Relaxed structures from a DFT study of the 180° domain wall on (11-20) in wurtzite Al0.750Mg0.125Ti0.125N

They can include metastable forms and reference structures, such as a clean host or a free molecule. Learned potentials proposed many of the starting structures, and made any amorphous part.

The alloy with the wall at one place (90 Al, 15 Mg, 120 N and 15 Ti atoms), relaxed in r2SCAN+rVV10:
240
Lattice="9.9793 0 -0.0072 0 10.968 -0.0008 -0.0175 2.7395 23.8231" pbc="T T T"
N 7.881 8.411 0.717
N 7.776 2.992 0.81
Al 9.724 3.03 0.814
N 0.298 4.813 0.816
Al 7.25 4.771 0.822
N 5.304 4.903 0.832
N 2.772 8.505 0.819
Al 9.789 8.493 0.828
N 0.29 10.318 0.834
Al 2.227 10.301 0.807
Mg 7.375 10.344 0.809
N 2.757 3.052 0.869
Ti 4.707 3.06 0.851
Al 2.201 4.853 0.873
Al 4.678 8.491 0.908
N 5.25 10.233 0.933
N 2.81 0.307 2.341
N 0.354 7.496 2.283
Al 9.708 0.287 2.419
N 0.305 2.128 2.376
Al 2.184 2.096 2.41
Al 7.278 2.072 2.385
N 7.853 5.606 2.376
N 2.786 5.738 2.424
Al 9.754 5.748 2.363
Al 4.667 5.796 2.373
N 5.186 7.545 2.408
Al 2.22 7.601 2.393
Mg 7.226 7.591 2.42
Ti 4.758 11.205 2.392
N 7.831 0.339 2.52
N 5.349 2.119 2.453
N 5.316 4.792 3.904
Al 4.691 8.509 3.928
N 2.819 8.581 3.88
N 2.794 3.006 3.959
Al 4.682 2.974 4.014
N 7.816 2.983 3.993
Al 9.749 2.992 3.974
N 0.285 4.832 3.991
Al 2.198 4.804 3.964
Ti 7.288 4.815 3.964
Mg 9.751 8.512 3.99
N 5.305 10.318 4.02
Al 7.254 10.336 4.013
Al 2.216 10.358 3.978
N 0.367 10.477 3.971
N 7.714 8.576 4.073
N 0.309 2.119 5.545
N 5.301 7.575 5.533
Al 7.272 7.627 5.524
Al 9.716 11.244 5.538
N 2.853 11.319 5.45
Al 4.692 11.279 5.54
Al 2.211 2.083 5.554
N 5.313 2.111 5.552
Al 7.214 2.082 5.585
N 2.868 5.574 5.558
Ti 4.742 5.705 5.556
N 7.763 5.759 5.595
Al 9.731 5.755 5.587
Mg 2.235 7.588 5.565
N 7.788 11.282 5.569
N 0.225 7.493 5.701
N 2.808 2.985 7.147
Al 4.699 2.955 7.141
N 7.798 2.998 7.136
Al 9.714 2.961 7.133
N 5.352 4.744 7.053
N 0.277 4.793 7.149
Al 2.18 4.766 7.138
Al 7.242 4.779 7.147
Al 9.711 8.507 7.118
N 0.172 10.299 7.113
N 5.311 10.416 7.117
Al 7.249 10.408 7.128
Ti 4.786 8.543 7.173
N 7.714 8.528 7.151
Mg 2.231 10.363 7.152
N 2.969 8.43 7.3
N 0.345 2.023 8.61
Al 2.201 2.044 8.714
N 5.294 2.115 8.719
Al 7.21 2.111 8.729
N 2.646 5.747 8.699
Mg 4.707 5.729 8.721
N 7.793 5.71 8.731
Al 9.756 5.757 8.7
N 0.239 7.609 8.747
Ti 7.297 7.596 8.74
Al 9.713 11.23 8.674
N 7.791 11.275 8.692
Al 2.173 7.594 8.757
N 5.406 7.651 8.79
Al 4.697 11.266 8.755
N 2.851 11.291 8.853
N 5.357 10.258 10.175
N 2.782 2.985 10.325
Al 4.717 3.019 10.295
N 7.684 3.043 10.28
Mg 9.724 2.954 10.31
Ti 2.226 4.836 10.32
Al 7.149 4.785 10.318
N 0.339 4.953 10.319
N 2.792 8.483 10.327
Al 4.686 8.56 10.311
N 7.836 8.565 10.337
Al 9.769 8.555 10.325
N 0.309 10.337 10.274
Al 2.222 10.367 10.348
Al 7.201 10.422 10.258
N 5.274 4.809 10.409
N 7.763 11.344 11.737
Al 7.229 2.112 11.812
Al 2.206 1.994 11.917
N 5.284 2.203 11.87
N 7.785 5.721 11.882
N 2.783 5.802 11.919
Al 4.704 5.775 11.858
Al 9.753 5.79 11.876
N 0.28 7.574 11.864
Al 2.21 7.599 11.877
N 5.287 7.573 11.858
Ti 7.238 7.551 11.887
N 2.745 11.202 11.917
Mg 4.817 11.208 11.872
Al 9.701 11.24 11.872
N 0.329 2.028 12.004
N 9.807 10.231 13.408
N 2.406 3.049 13.533
Ti 5.327 3.048 13.512
N 7.286 3.037 13.535
Al 7.941 4.776 13.547
N 9.838 4.834 13.502
N 4.812 4.916 13.535
Al 0.412 8.549 13.505
N 2.362 8.474 13.513
Al 2.906 10.31 13.546
Mg 7.776 10.371 13.506
Al 0.431 3.02 13.553
Al 2.865 4.845 13.574
N 7.24 8.377 13.562
Al 5.299 8.484 13.575
N 4.854 10.229 13.652
N 9.736 7.495 14.964
Mg 0.387 11.272 15.031
Al 2.881 2.085 15.099
N 4.814 2.093 15.125
Al 7.916 2.148 15.13
N 9.76 2.275 15.106
Al 0.414 5.724 15.094
N 7.301 5.662 15.111
N 2.309 5.767 15.106
Al 5.39 5.751 15.099
N 4.835 7.527 15.113
Ti 7.88 7.522 15.116
Al 2.891 7.604 15.097
Al 5.344 11.225 15.125
N 2.452 11.271 15.071
N 7.239 11.372 15.207
N 4.796 4.805 16.62
N 2.426 8.581 16.559
Al 2.895 10.36 16.638
Al 0.407 3.038 16.682
N 2.316 3.024 16.651
Al 5.398 2.989 16.681
N 7.289 3.037 16.708
Al 2.844 4.82 16.679
Al 7.922 4.801 16.714
N 9.799 4.873 16.689
N 7.274 8.434 16.737
Mg 0.405 8.519 16.712
Al 5.306 8.512 16.662
N 4.869 10.332 16.727
Ti 7.821 10.373 16.714
N 9.632 10.424 16.784
N 2.27 11.323 18.128
Al 2.864 2.109 18.232
N 4.792 2.11 18.226
Al 5.377 11.297 18.236
N 9.792 2.149 18.265
Al 7.907 2.151 18.274
N 2.296 5.61 18.254
Al 0.419 5.739 18.301
Ti 5.34 5.714 18.25
N 7.296 5.727 18.277
Mg 2.777 7.585 18.261
N 4.913 7.574 18.257
Al 7.921 7.552 18.328
Al 0.406 11.294 18.26
N 7.282 11.316 18.341
N 9.769 7.505 18.395
Al 0.41 3.013 19.847
N 2.302 2.988 19.847
Al 5.392 2.993 19.786
N 7.292 3.038 19.818
Al 2.839 4.808 19.837
N 4.755 4.763 19.753
Mg 2.778 10.351 19.827
N 4.904 10.374 19.814
Al 7.93 10.358 19.837
Al 7.92 4.831 19.885
N 9.817 4.816 19.862
Al 0.429 8.482 19.887
Ti 5.346 8.521 19.866
N 7.316 8.526 19.887
N 9.819 10.349 19.851
N 2.265 8.444 19.977
N 4.742 13.049 21.299
N 2.322 5.747 21.44
Al 0.398 5.759 21.437
Mg 5.388 5.762 21.439
N 7.417 5.777 21.406
Al 7.934 7.542 21.445
Al 0.443 11.27 21.416
Ti 5.324 11.285 21.437
N 7.286 11.308 21.379
Al 2.836 13.086 21.441
N 9.803 13.062 21.403
Al 7.905 13.15 21.411
Al 2.849 7.592 21.46
N 9.807 7.582 21.467
N 4.766 7.721 21.464
N 2.302 11.317 21.56
N 7.392 3.09 22.887
Al 7.908 4.819 22.941
N 9.846 10.293 22.943
Al 0.333 3.031 22.994
N 2.292 3.041 23.001
Mg 5.36 3.032 23.003
Al 2.808 4.827 23.002
N 9.85 4.851 23.001
N 7.3 8.437 23
Al 0.418 8.489 22.991
Al 5.37 8.545 23.012
Al 2.825 10.318 23.015
N 4.823 10.329 23.05
Ti 7.904 10.291 22.974
N 4.711 4.911 23.109
N 2.335 8.503 23.057

The alloy with the wall at one place (90 Al, 15 Mg, 120 N and 15 Ti atoms), relaxed in r2SCAN+rVV10:
240
Lattice="9.9793 0 -0.0074 0 10.968 0.0019 -0.0178 2.7453 23.8251" pbc="T T T"
N 0.346 10.21 0.72
Ti 4.769 3.047 0.814
N 7.723 3.015 0.829
Al 9.702 3.018 0.843
N 2.822 3.055 0.837
N 0.272 4.829 0.802
Al 7.246 4.789 0.839
N 5.314 4.91 0.836
N 7.84 8.384 0.842
N 2.805 8.474 0.812
Al 4.71 8.542 0.848
Al 9.814 8.483 0.822
Al 2.254 10.295 0.814
Mg 7.287 10.37 0.813
Al 2.183 4.83 0.881
N 5.23 10.248 0.939
N 0.344 7.479 2.279
N 2.772 0.311 2.362
Mg 9.804 0.304 2.379
Al 2.194 2.108 2.411
N 5.29 2.072 2.422
Al 7.217 2.126 2.422
N 0.35 2.278 2.408
N 2.799 5.744 2.411
N 7.815 5.681 2.408
Al 9.754 5.727 2.388
Al 4.675 5.751 2.389
N 5.301 7.537 2.393
Ti 7.239 7.531 2.413
Al 2.215 7.59 2.37
Al 4.682 11.205 2.374
N 7.74 0.367 2.527
N 5.317 4.794 3.9
Al 4.681 8.538 3.936
N 2.828 8.564 3.853
N 2.805 3.022 3.966
Al 4.683 2.983 3.971
N 7.8 3.03 3.987
Al 9.724 3.029 3.983
Al 2.2 4.807 3.978
Al 7.236 4.802 4
N 0.301 4.865 4.008
N 7.693 8.449 3.99
Mg 9.828 8.482 4.002
N 5.306 10.34 3.99
Al 2.192 10.368 3.965
Ti 7.273 10.366 3.989
N 0.351 10.396 4.102
Al 2.211 2.102 5.545
N 5.312 2.122 5.519
Ti 4.746 5.7 5.536
N 5.319 7.582 5.497
N 2.855 11.326 5.451
Al 4.689 11.303 5.502
N 0.308 2.132 5.574
Al 7.213 2.149 5.556
N 2.872 5.587 5.565
N 7.749 5.731 5.555
Al 9.695 5.753 5.594
Mg 2.211 7.579 5.562
Al 7.283 7.555 5.598
N 7.785 11.31 5.604
Al 9.747 11.262 5.575
N 0.19 7.501 5.723
Al 4.681 2.994 7.08
N 7.809 3.03 7.106
Al 9.711 3.007 7.135
N 5.346 4.76 7.052
Al 7.245 4.825 7.141
Mg 2.197 10.349 7.109
N 5.322 10.398 7.08
Al 7.274 10.356 7.136
N 2.79 2.993 7.152
N 0.276 4.811 7.157
Al 2.181 4.804 7.175
Ti 4.757 8.509 7.157
N 7.716 8.518 7.165
Al 9.673 8.506 7.156
N 0.141 10.335 7.18
N 2.94 8.439 7.29
N 5.348 2.084 8.585
N 0.294 2.096 8.716
Al 7.241 2.168 8.683
N 2.648 5.738 8.731
Mg 4.673 5.768 8.72
N 7.788 5.791 8.693
Al 9.723 5.768 8.717
Al 7.228 7.583 8.738
Ti 4.723 11.291 8.716
N 7.752 11.3 8.71
Al 9.701 11.264 8.717
Al 2.195 2.146 8.765
Al 2.169 7.543 8.756
N 0.269 7.602 8.757
N 5.354 7.706 8.77
N 2.85 11.328 8.835
N 7.8 3.101 10.164
N 2.698 3.04 10.312
Mg 4.77 3.034 10.292
Al 9.714 3.036 10.283
Al 2.174 4.808 10.277
Al 7.281 4.846 10.253
N 0.242 4.857 10.305
N 7.803 8.442 10.325
N 2.739 8.506 10.301
Al 4.638 8.521 10.27
Al 9.757 8.524 10.296
N 0.26 10.334 10.271
Al 2.197 10.315 10.293
N 5.251 10.292 10.311
Ti 7.245 10.3 10.304
N 5.371 4.927 10.389
Al 2.805 2.081 11.919
Mg 7.829 2.118 11.94
N 9.917 2.115 11.912
Al 0.395 5.77 11.941
N 2.334 5.775 11.932
N 4.793 7.642 11.925
N 9.85 7.562 11.939
N 2.361 11.225 11.906
N 7.223 11.191 11.867
Ti 5.411 5.813 11.955
N 7.374 5.761 11.974
Al 7.959 7.543 11.973
Al 2.833 7.574 11.951
Al 5.34 11.215 11.999
Al 0.41 11.274 11.959
N 4.769 1.994 12.053
N 9.874 10.259 13.374
Al 0.41 3.016 13.49
Ti 5.317 3.006 13.541
N 2.339 3.055 13.477
Al 7.925 4.823 13.538
Al 2.83 4.851 13.492
N 9.804 4.866 13.491
N 7.248 8.345 13.511
Al 0.439 8.544 13.466
N 2.343 8.488 13.509
Al 5.366 8.509 13.491
N 4.83 10.287 13.534
Mg 7.899 10.338 13.547
Al 2.87 10.356 13.506
N 7.203 3.102 13.633
N 4.759 4.885 13.564
N 4.806 7.552 15.05
N 2.425 11.327 14.974
Al 2.839 2.122 15.076
Al 7.883 2.14 15.148
N 9.729 2.263 15.057
Al 0.411 5.734 15.088
Al 5.364 5.737 15.14
N 7.285 5.728 15.119
N 2.308 5.762 15.062
Al 2.841 7.563 15.073
Ti 7.864 7.57 15.098
N 9.782 7.581 15.066
Mg 0.387 11.271 15.06
Al 5.371 11.262 15.088
N 4.8 2.116 15.156
N 7.252 11.334 15.218
N 2.258 3.104 16.547
Al 0.39 3.05 16.624
N 2.276 8.346 16.648
Al 5.408 3.055 16.686
N 7.299 3.072 16.711
Al 2.859 4.838 16.655
N 4.789 4.845 16.674
Al 7.907 4.843 16.72
N 9.786 4.895 16.652
Al 0.406 8.496 16.709
Ti 5.301 8.479 16.681
N 7.277 8.51 16.732
Mg 2.759 10.335 16.655
N 4.881 10.321 16.674
Al 7.903 10.385 16.672
N 9.755 10.251 16.785
N 9.795 2.105 18.215
N 4.904 2.167 18.246
Al 2.827 7.53 18.218
N 4.738 7.495 18.171
Al 0.422 11.26 18.241
Mg 2.794 2.151 18.259
Al 7.899 2.178 18.259
Al 0.397 5.722 18.261
N 2.306 5.723 18.269
Al 5.372 5.713 18.257
N 7.27 5.778 18.253
Al 7.922 7.544 18.291
N 9.808 7.558 18.265
Ti 5.283 11.305 18.28
N 7.283 11.287 18.268
N 2.254 11.195 18.38
N 9.723 4.788 19.711
Al 0.392 3.039 19.815
N 7.287 3.034 19.821
Al 2.894 4.826 19.846
Al 7.876 4.841 19.825
N 4.819 4.861 19.849
Al 0.375 8.499 19.837
N 2.32 8.495 19.818
Mg 5.337 8.484 19.845
N 7.409 8.49 19.849
Ti 7.865 10.332 19.839
Al 5.383 3.032 19.867
N 9.777 10.349 19.859
Al 2.848 10.368 19.862
N 4.774 10.427 19.879
N 2.247 3.111 19.959
N 4.726 13.037 21.307
Mg 0.342 5.719 21.422
N 2.414 5.769 21.44
Al 5.402 5.759 21.428
N 7.314 5.786 21.414
Al 7.948 7.551 21.423
N 9.808 7.702 21.422
Al 0.407 11.298 21.426
Al 5.315 11.318 21.442
N 7.263 11.304 21.417
Al 2.864 13.105 21.415
N 9.788 13.067 21.379
Al 7.897 13.175 21.412
N 4.761 7.549 21.546
Ti 2.852 7.578 21.466
N 2.286 11.235 21.473
N 7.351 3.079 22.884
N 9.755 10.313 22.943
Al 0.356 3.018 22.991
N 2.329 3.035 22.999
Mg 5.303 2.993 23.003
Al 2.848 4.81 22.994
Al 7.897 4.795 22.979
N 4.78 4.954 22.994
Al 0.361 8.514 22.991
Al 5.356 8.546 22.995
N 7.301 8.46 22.991
Al 2.887 10.343 23.004
N 4.846 10.336 22.998
Ti 7.836 10.303 22.99
N 9.789 4.784 23.11
N 2.3 8.548 23.066

The alloy with the wall at one place (90 Al, 15 Mg, 120 N and 15 Ti atoms), relaxed in r2SCAN+rVV10:
240
Lattice="9.9793 0 0 0 10.968 0 -0.0354 2.7494 23.8246" pbc="T T T"
N 0.349 10.21 0.72
Ti 4.773 3.047 0.813
N 7.727 3.016 0.828
N 2.825 3.056 0.837
N 0.275 4.828 0.802
Al 7.249 4.789 0.838
N 5.318 4.91 0.835
N 7.843 8.384 0.842
N 2.808 8.474 0.812
Al 4.713 8.542 0.848
Al 9.817 8.483 0.829
Al 2.256 10.296 0.815
Mg 7.29 10.37 0.811
Al 9.706 3.018 0.85
Al 2.186 4.83 0.881
N 5.234 10.248 0.937
N 0.348 7.479 2.279
N 2.776 0.311 2.362
Mg 9.809 0.304 2.386
Al 2.199 2.108 2.41
N 5.295 2.071 2.419
Al 7.223 2.126 2.421
N 0.354 2.278 2.408
N 2.804 5.744 2.411
N 7.82 5.68 2.408
Al 9.759 5.726 2.395
Al 4.679 5.751 2.388
N 5.305 7.537 2.393
Ti 7.243 7.53 2.412
Al 2.22 7.59 2.371
Al 4.687 11.204 2.371
N 7.746 0.367 2.525
N 5.323 4.793 3.897
Al 4.687 8.537 3.939
N 2.834 8.564 3.854
N 2.812 3.022 3.964
Al 4.691 2.981 3.968
N 7.807 3.029 3.986
Al 9.731 3.029 3.991
Al 2.207 4.809 3.98
Al 7.243 4.8 4
N 0.308 4.865 4.007
N 7.699 8.448 3.988
Mg 9.834 8.48 4.01
N 5.312 10.339 3.988
Al 2.199 10.367 3.967
Ti 7.278 10.365 3.987
N 0.357 10.394 4.102
Al 2.217 2.101 5.538
N 5.322 2.118 5.512
Ti 4.756 5.699 5.534
N 5.325 7.58 5.5
N 2.861 11.325 5.453
Al 4.696 11.3 5.501
N 0.314 2.134 5.577
Al 7.224 2.145 5.555
N 2.882 5.588 5.568
N 7.756 5.726 5.555
Al 9.702 5.753 5.598
Mg 2.216 7.58 5.562
Al 7.29 7.552 5.595
N 7.795 11.306 5.602
Al 9.757 11.262 5.581
N 0.196 7.501 5.723
N 5.36 4.751 7.047
N 2.801 3.002 7.14
Al 4.686 2.991 7.069
N 7.822 3.025 7.109
Al 9.72 3.01 7.149
Al 7.255 4.817 7.149
Mg 2.212 10.349 7.123
Al 7.268 10.348 7.13
N 5.329 10.38 7.07
N 0.295 4.809 7.15
Al 2.193 4.806 7.182
Ti 4.754 8.502 7.167
N 7.735 8.521 7.156
Al 9.682 8.51 7.167
N 0.163 10.337 7.182
N 2.934 8.44 7.293
N 5.306 2.075 8.562
N 0.317 2.094 8.708
Al 2.24 2.123 8.718
Al 7.227 2.163 8.669
N 2.642 5.739 8.738
Mg 4.731 5.767 8.698
N 7.806 5.787 8.672
Al 9.772 5.79 8.694
Al 2.188 7.538 8.743
Al 7.261 7.558 8.7
N 5.359 7.677 8.74
Ti 4.763 11.28 8.713
N 7.723 11.3 8.685
Al 9.704 11.295 8.684
N 0.254 7.613 8.75
N 2.875 11.336 8.816
N 7.382 3.097 10.213
Al 7.919 4.806 10.304
N 9.79 10.347 10.345
Al 0.389 3.037 10.378
N 2.352 3.046 10.361
Mg 5.336 3.025 10.38
Al 2.819 4.854 10.377
N 9.841 4.855 10.355
N 7.333 8.437 10.396
Al 0.379 8.534 10.382
N 2.302 8.523 10.383
Al 5.402 8.513 10.391
Al 2.893 10.297 10.396
N 4.846 10.282 10.41
Ti 7.83 10.322 10.37
N 4.721 4.92 10.521
N 7.206 11.198 11.832
Al 2.825 2.087 11.927
Mg 7.899 2.135 11.883
N 9.95 2.105 11.935
N 7.326 5.728 11.909
Al 0.397 5.762 11.909
N 2.294 5.795 11.946
Ti 5.364 5.787 11.947
Al 7.936 7.539 11.93
Al 2.848 7.604 11.927
N 4.769 7.647 11.927
N 9.807 7.566 11.921
N 2.347 11.222 11.898
Al 0.435 11.252 11.948
N 4.739 1.995 12.044
Al 5.361 11.207 11.977
N 9.875 10.254 13.381
Al 0.411 3.021 13.509
Ti 5.309 3.004 13.54
N 2.343 3.064 13.485
Al 7.903 4.82 13.514
Al 2.815 4.865 13.509
N 9.79 4.87 13.488
N 7.241 8.331 13.499
Al 0.424 8.533 13.468
N 2.338 8.488 13.512
Al 5.355 8.51 13.506
N 4.833 10.295 13.54
Mg 7.887 10.346 13.535
Al 2.869 10.355 13.52
N 7.197 3.088 13.613
N 4.75 4.896 13.58
N 2.418 11.334 14.977
Al 2.839 2.127 15.082
Al 7.876 2.142 15.14
N 9.724 2.264 15.07
Al 0.396 5.734 15.083
Al 5.361 5.742 15.146
N 7.279 5.724 15.106
N 2.293 5.767 15.072
Al 2.832 7.566 15.076
N 4.797 7.554 15.058
Ti 7.854 7.568 15.089
N 9.774 7.581 15.072
Mg 0.38 11.271 15.059
Al 5.372 11.263 15.089
N 4.799 2.118 15.156
N 7.252 11.333 15.215
Al 0.385 3.052 16.629
N 2.253 3.107 16.551
Al 5.405 3.058 16.687
N 7.294 3.072 16.706
Al 2.853 4.842 16.66
N 4.784 4.847 16.678
Al 7.902 4.844 16.714
N 9.78 4.896 16.658
N 2.271 8.35 16.651
Al 0.4 8.497 16.709
Ti 5.298 8.483 16.685
N 7.273 8.51 16.728
Mg 2.754 10.338 16.657
N 4.877 10.326 16.676
Al 7.901 10.385 16.67
N 9.751 10.252 16.793
N 9.792 2.106 18.224
N 4.902 2.17 18.246
N 7.266 5.779 18.249
Al 2.823 7.533 18.219
N 4.735 7.497 18.174
Al 0.418 11.261 18.241
Mg 2.792 2.152 18.261
Al 7.895 2.18 18.256
Al 0.392 5.723 18.259
N 2.302 5.726 18.272
Al 5.368 5.716 18.258
Al 7.918 7.545 18.288
N 9.804 7.56 18.272
Ti 5.282 11.307 18.281
N 7.281 11.288 18.266
N 2.25 11.198 18.382
N 9.721 4.789 19.717
Al 0.39 3.04 19.816
N 7.285 3.035 19.819
Al 2.892 4.828 19.847
Al 7.874 4.843 19.823
N 4.817 4.862 19.85
Al 0.373 8.5 19.836
N 2.318 8.498 19.819
Mg 5.336 8.486 19.846
N 7.408 8.491 19.847
Ti 7.864 10.334 19.838
Al 5.382 3.034 19.867
Al 2.847 10.369 19.863
N 4.772 10.428 19.879
N 9.775 10.35 19.867
N 2.246 3.113 19.96
N 4.726 13.038 21.306
Mg 0.342 5.72 21.421
N 2.413 5.77 21.441
Al 5.403 5.761 21.427
N 7.315 5.787 21.413
Al 7.948 7.552 21.422
N 9.808 7.703 21.429
Al 0.407 11.298 21.426
Al 5.315 11.319 21.442
N 7.263 11.305 21.416
Al 2.864 13.106 21.415
N 9.788 13.067 21.387
Al 7.897 13.177 21.411
Ti 2.852 7.579 21.467
N 4.761 7.55 21.547
N 2.286 11.236 21.474
N 7.352 3.08 22.883
Al 0.358 3.018 22.991
N 2.331 3.036 23
Mg 5.305 2.994 23.002
Al 2.849 4.811 22.994
Al 7.899 4.796 22.978
N 4.782 4.954 22.993
Al 0.362 8.514 22.99
Al 5.357 8.547 22.995
N 7.303 8.461 22.99
Al 2.888 10.345 23.005
N 4.847 10.337 22.998
Ti 7.838 10.304 22.989
N 9.757 10.313 22.951
N 9.791 4.784 23.117
N 2.301 8.549 23.066

The alloy with the wall at one place (90 Al, 15 Mg, 120 N and 15 Ti atoms), relaxed in r2SCAN+rVV10:
240
Lattice="9.9793 0 0 0 10.968 0 -0.0354 2.7494 23.8246" pbc="T T T"
N 0.355 10.21 0.724
Ti 4.778 3.047 0.819
N 7.731 3.016 0.833
N 2.831 3.055 0.842
N 0.281 4.829 0.806
Al 7.254 4.789 0.843
N 5.323 4.91 0.84
N 7.848 8.384 0.846
N 2.814 8.474 0.817
Al 9.822 8.483 0.833
Al 2.262 10.296 0.819
Mg 7.295 10.37 0.817
Al 9.711 3.018 0.854
Al 2.192 4.83 0.885
Al 4.718 8.542 0.853
N 5.238 10.249 0.944
N 0.353 7.479 2.283
N 2.781 0.312 2.367
Mg 9.813 0.304 2.389
Al 2.203 2.108 2.415
N 5.299 2.073 2.428
Al 7.226 2.126 2.426
N 0.359 2.278 2.411
N 2.808 5.745 2.415
N 7.824 5.68 2.412
Al 9.763 5.726 2.399
Al 4.683 5.752 2.394
N 5.309 7.537 2.398
Ti 7.247 7.531 2.416
Al 2.224 7.59 2.375
Al 4.691 11.206 2.378
N 7.75 0.367 2.53
N 5.326 4.795 3.905
Al 4.691 8.538 3.943
N 2.838 8.564 3.858
N 2.814 3.023 3.97
Al 4.693 2.983 3.977
N 7.809 3.03 3.991
Al 9.733 3.029 3.992
Al 2.209 4.808 3.983
Al 7.245 4.801 4.004
N 0.311 4.864 4.011
N 7.703 8.449 3.992
Mg 9.839 8.481 4.013
N 5.315 10.341 3.997
Al 2.202 10.368 3.97
Ti 7.283 10.366 3.992
N 0.36 10.395 4.103
Al 2.221 2.103 5.546
N 5.321 2.123 5.527
Ti 4.756 5.702 5.541
N 5.33 7.583 5.505
N 2.864 11.326 5.456
Al 4.698 11.305 5.509
N 0.317 2.132 5.576
Al 7.221 2.148 5.559
N 2.881 5.588 5.57
N 7.759 5.729 5.558
Al 9.705 5.752 5.604
Mg 2.222 7.582 5.567
Al 7.293 7.554 5.599
N 7.797 11.31 5.605
Al 9.759 11.26 5.584
N 0.203 7.498 5.725
Al 4.692 2.995 7.089
N 7.814 3.028 7.109
Al 9.716 3.004 7.142
N 5.355 4.761 7.056
Al 7.254 4.825 7.147
Mg 2.217 10.352 7.121
N 5.331 10.403 7.091
Al 7.281 10.354 7.134
N 2.8 2.996 7.153
N 0.285 4.808 7.161
Al 2.191 4.808 7.18
Ti 4.771 8.513 7.168
N 7.73 8.519 7.162
Al 9.689 8.505 7.166
N 0.161 10.331 7.177
N 2.953 8.442 7.295
N 5.349 2.095 8.606
N 0.296 2.089 8.713
Al 7.251 2.171 8.688
N 2.658 5.741 8.738
Mg 4.697 5.764 8.728
N 7.791 5.788 8.696
Al 9.729 5.771 8.719
Al 7.246 7.584 8.731
Ti 4.745 11.296 8.734
N 7.764 11.29 8.702
Al 9.718 11.253 8.717
Al 2.198 2.144 8.751
N 0.283 7.605 8.76
Al 2.19 7.552 8.759
N 5.368 7.724 8.786
N 2.871 11.33 8.849
N 7.833 3.111 10.164
N 2.656 3.039 10.316
Mg 4.697 3.019 10.34
Al 9.709 3.029 10.289
Al 2.155 4.826 10.291
N 0.259 4.865 10.323
Al 7.263 4.861 10.287
N 7.838 8.433 10.333
N 2.789 8.507 10.331
Al 4.667 8.527 10.318
Al 9.752 8.496 10.334
N 0.31 10.32 10.271
Al 2.209 10.333 10.337
Ti 7.262 10.315 10.309
N 5.393 4.913 10.419
N 5.288 10.332 10.379
N 7.838 11.189 11.744
N 0.233 2.094 11.875
Al 2.189 2.081 11.851
Mg 7.346 2.139 11.854
N 2.797 5.77 11.854
Ti 4.758 5.796 11.874
N 7.766 5.761 11.898
Al 9.703 5.782 11.863
N 0.319 7.55 11.872
Al 7.229 7.535 11.864
Al 2.223 7.574 11.872
N 5.287 7.652 11.858
N 2.773 11.242 11.87
Al 9.752 11.224 11.865
Al 4.678 11.252 11.945
N 5.226 2.016 12.009
N 9.902 10.252 13.398
Al 0.38 3.04 13.537
N 2.328 3.049 13.479
Al 2.82 4.824 13.532
N 9.817 4.863 13.517
N 7.261 8.369 13.544
Al 0.422 8.539 13.5
N 2.363 8.48 13.52
Al 5.348 8.534 13.528
Al 2.813 10.331 13.547
Ti 5.358 3.006 13.552
Al 7.908 4.836 13.554
N 4.775 4.882 13.591
N 4.829 10.295 13.552
Mg 7.864 10.325 13.569
N 7.253 3.121 13.666
N 2.405 11.329 14.992
Al 2.847 2.116 15.072
N 9.73 2.257 15.084
Al 0.415 5.736 15.088
Al 5.372 5.742 15.141
N 7.284 5.739 15.125
N 2.307 5.764 15.064
Al 2.85 7.561 15.073
N 4.802 7.551 15.056
Ti 7.87 7.574 15.099
N 9.792 7.577 15.079
Mg 0.382 11.275 15.064
Al 5.378 11.266 15.081
N 4.8 2.105 15.157
Al 7.889 2.145 15.16
N 7.257 11.339 15.225
N 2.266 3.105 16.545
Al 0.398 3.052 16.636
Al 5.408 3.052 16.686
N 7.3 3.074 16.721
Al 2.867 4.838 16.662
N 4.795 4.846 16.677
Al 7.91 4.844 16.724
N 9.79 4.896 16.662
N 2.282 8.343 16.651
Al 0.412 8.496 16.716
Ti 5.307 8.48 16.688
N 7.282 8.512 16.737
Mg 2.764 10.334 16.664
N 4.887 10.322 16.677
Al 7.906 10.385 16.679
N 9.756 10.249 16.8
N 9.801 2.105 18.229
Al 2.833 7.531 18.222
N 4.744 7.496 18.177
Al 0.426 11.26 18.246
Mg 2.8 2.151 18.261
N 4.908 2.168 18.25
Al 7.903 2.18 18.265
Al 0.401 5.722 18.264
N 2.312 5.723 18.273
Al 5.378 5.713 18.26
N 7.275 5.779 18.257
Al 7.927 7.545 18.295
N 9.814 7.558 18.277
Ti 5.288 11.305 18.283
N 7.288 11.289 18.273
N 2.258 11.195 18.387
N 9.729 4.789 19.722
Al 0.398 3.039 19.821
N 7.293 3.035 19.827
Al 2.901 4.827 19.85
Al 7.882 4.842 19.829
Al 0.381 8.499 19.841
N 2.326 8.495 19.822
Mg 5.343 8.485 19.85
Ti 7.871 10.333 19.843
Al 5.389 3.032 19.871
N 4.825 4.861 19.853
N 7.416 8.491 19.853
N 9.783 10.349 19.872
Al 2.855 10.368 19.868
N 4.78 10.428 19.883
N 2.254 3.111 19.962
N 4.733 13.037 21.311
Mg 0.349 5.719 21.425
N 2.421 5.769 21.444
Al 5.41 5.76 21.432
N 7.321 5.786 21.419
Al 7.955 7.552 21.427
N 9.815 7.702 21.434
Al 0.414 11.298 21.431
Al 5.322 11.318 21.446
N 7.269 11.304 21.422
Al 2.871 13.105 21.419
N 9.795 13.067 21.392
Al 7.903 13.176 21.418
Ti 2.86 7.578 21.471
N 2.293 11.235 21.478
N 4.768 7.55 21.551
N 7.358 3.08 22.889
Al 0.364 3.018 22.995
N 2.337 3.036 23.003
Mg 5.311 2.994 23.008
Al 2.856 4.811 22.998
Al 7.904 4.795 22.983
N 4.788 4.955 22.999
Al 0.369 8.515 22.995
Al 5.363 8.547 22.999
N 7.309 8.46 22.995
Al 2.895 10.344 23.009
N 4.854 10.337 23.003
Ti 7.844 10.303 22.994
N 9.763 10.313 22.955
N 9.797 4.784 23.121
N 2.308 8.549 23.07
